Relaxed structures from a DFT study of the reaction AsH3(g) → AsH2* + H* (dissociative adsorption; AsH2 goes to the Si atom and H to the Sn atom) at the two atoms of one dimer (bare Si and bare Sn) on clean Si(001)-2×1

They can include metastable forms and reference structures, such as a clean host or a free molecule. Learned potentials proposed many of the starting structures, and made any amorphous part.

A slab (AsH35Si111Sn), relaxed in r2SCAN+rVV10 with the first 64 atoms held:
148
Lattice="15.3748 0 0 0 15.3748 0 0 0 25" pbc="T T F"
H 1.922 0.789 6
H 5.766 0.789 6
H 9.609 0.789 6
H 13.453 0.789 6
H 1.922 3.055 6
H 5.766 3.055 6
H 9.609 3.055 6
H 13.453 3.055 6
H 1.922 4.633 6
H 5.766 4.633 6
H 9.609 4.633 6
H 13.453 4.633 6
H 1.922 6.899 6
H 5.766 6.899 6
H 9.609 6.899 6
H 13.453 6.899 6
H 1.922 8.476 6
H 5.766 8.476 6
H 9.609 8.476 6
H 13.453 8.476 6
H 1.922 10.742 6
H 5.766 10.742 6
H 9.609 10.742 6
H 13.453 10.742 6
H 1.922 12.32 6
H 5.766 12.32 6
H 9.609 12.32 6
H 13.453 12.32 6
H 1.922 14.586 6
H 5.766 14.586 6
H 9.609 14.586 6
H 13.453 14.586 6
Si 1.922 1.922 6.968
Si 5.766 1.922 6.968
Si 9.609 1.922 6.968
Si 13.453 1.922 6.968
Si 1.922 5.766 6.968
Si 5.766 5.766 6.968
Si 9.609 5.766 6.968
Si 13.453 5.766 6.968
Si 1.922 9.609 6.968
Si 5.766 9.609 6.968
Si 9.609 9.609 6.968
Si 13.453 9.609 6.968
Si 1.922 13.453 6.968
Si 5.766 13.453 6.968
Si 9.609 13.453 6.968
Si 13.453 13.453 6.968
Si 0 1.922 8.327
Si 3.844 1.922 8.327
Si 7.687 1.922 8.327
Si 11.531 1.922 8.327
Si 0 5.766 8.327
Si 3.844 5.766 8.327
Si 7.687 5.766 8.327
Si 11.531 5.766 8.327
Si 0 9.609 8.327
Si 3.844 9.609 8.327
Si 7.687 9.609 8.327
Si 11.531 9.609 8.327
Si 0 13.453 8.327
Si 3.844 13.453 8.327
Si 7.687 13.453 8.327
Si 11.531 13.453 8.327
Si 3.906 0 9.683
Si 7.671 0 9.686
Si 11.601 0 9.679
Si 15.362 0 9.683
Si 3.86 3.84 9.68
Si 7.63 3.846 9.689
Si 11.543 3.846 9.693
Si 15.32 3.841 9.678
Si 3.903 7.687 9.676
Si 7.666 7.687 9.684
Si 11.592 7.687 9.683
Si 15.355 7.687 9.684
Si 3.86 11.535 9.68
Si 7.629 11.529 9.689
Si 11.543 11.528 9.692
Si 15.32 11.534 9.678
Si 1.952 0 10.945
Si 9.646 0 10.934
Si 1.898 3.842 10.942
Si 1.951 7.687 10.935
Si 9.633 7.687 10.94
Si 1.898 11.533 10.942
Si 9.577 3.864 10.97
Si 9.577 11.51 10.97
Si 5.792 0 11.142
Si 13.488 0 11.138
Si 5.732 3.837 11.134
Si 13.434 3.836 11.129
Si 5.784 7.688 11.133
Si 13.477 7.687 11.14
Si 5.733 11.538 11.134
Si 13.434 11.538 11.128
Si 1.921 1.921 12.272
Si 9.614 1.919 12.272
Si 1.921 5.763 12.255
Si 9.614 5.8 12.304
Si 1.922 9.611 12.254
Si 9.615 9.573 12.305
Si 1.921 13.454 12.271
Si 9.614 13.455 12.272
Si 13.458 1.919 12.545
Si 5.735 5.76 12.53
Si 13.467 5.751 12.53
Si 5.735 9.615 12.529
Si 13.468 9.624 12.53
Si 13.458 13.455 12.546
Si 5.758 1.92 12.551
Si 5.758 13.455 12.552
Si 3.732 1.818 13.81
Si 11.438 1.788 13.808
Si 0.104 2.03 13.807
Si 7.789 2.018 13.802
Si 0.129 5.672 13.761
Si 7.749 5.669 13.792
Si 11.463 5.817 13.801
Si 3.721 5.889 13.801
Si 3.721 9.488 13.801
Si 11.464 9.56 13.8
Si 0.129 9.702 13.76
Si 7.749 9.706 13.792
Si 0.104 13.344 13.807
Si 7.79 13.357 13.801
Si 3.731 13.559 13.809
Si 11.437 13.589 13.808
Si 0.984 -0.001 14.544
Si 8.69 0 14.546
Si 10.549 3.809 14.495
Si 2.848 3.856 14.522
Si 2.847 11.521 14.522
Si 10.549 11.567 14.494
Si 8.522 7.687 14.62
Si 0.876 7.688 14.743
Si 8.329 3.847 15.229
Si 0.625 3.862 15.236
Si 0.624 11.511 15.236
Si 8.329 11.527 15.229
Si 3.207 0.001 15.263
Si 10.917 0.001 15.286
Si 3.23 7.688 15.305
Sn 10.983 7.689 15.653
As 15.219 7.688 16.93
H 13.71 7.714 16.976
H 0.151 6.51 17.803
H 0.195 8.827 17.836
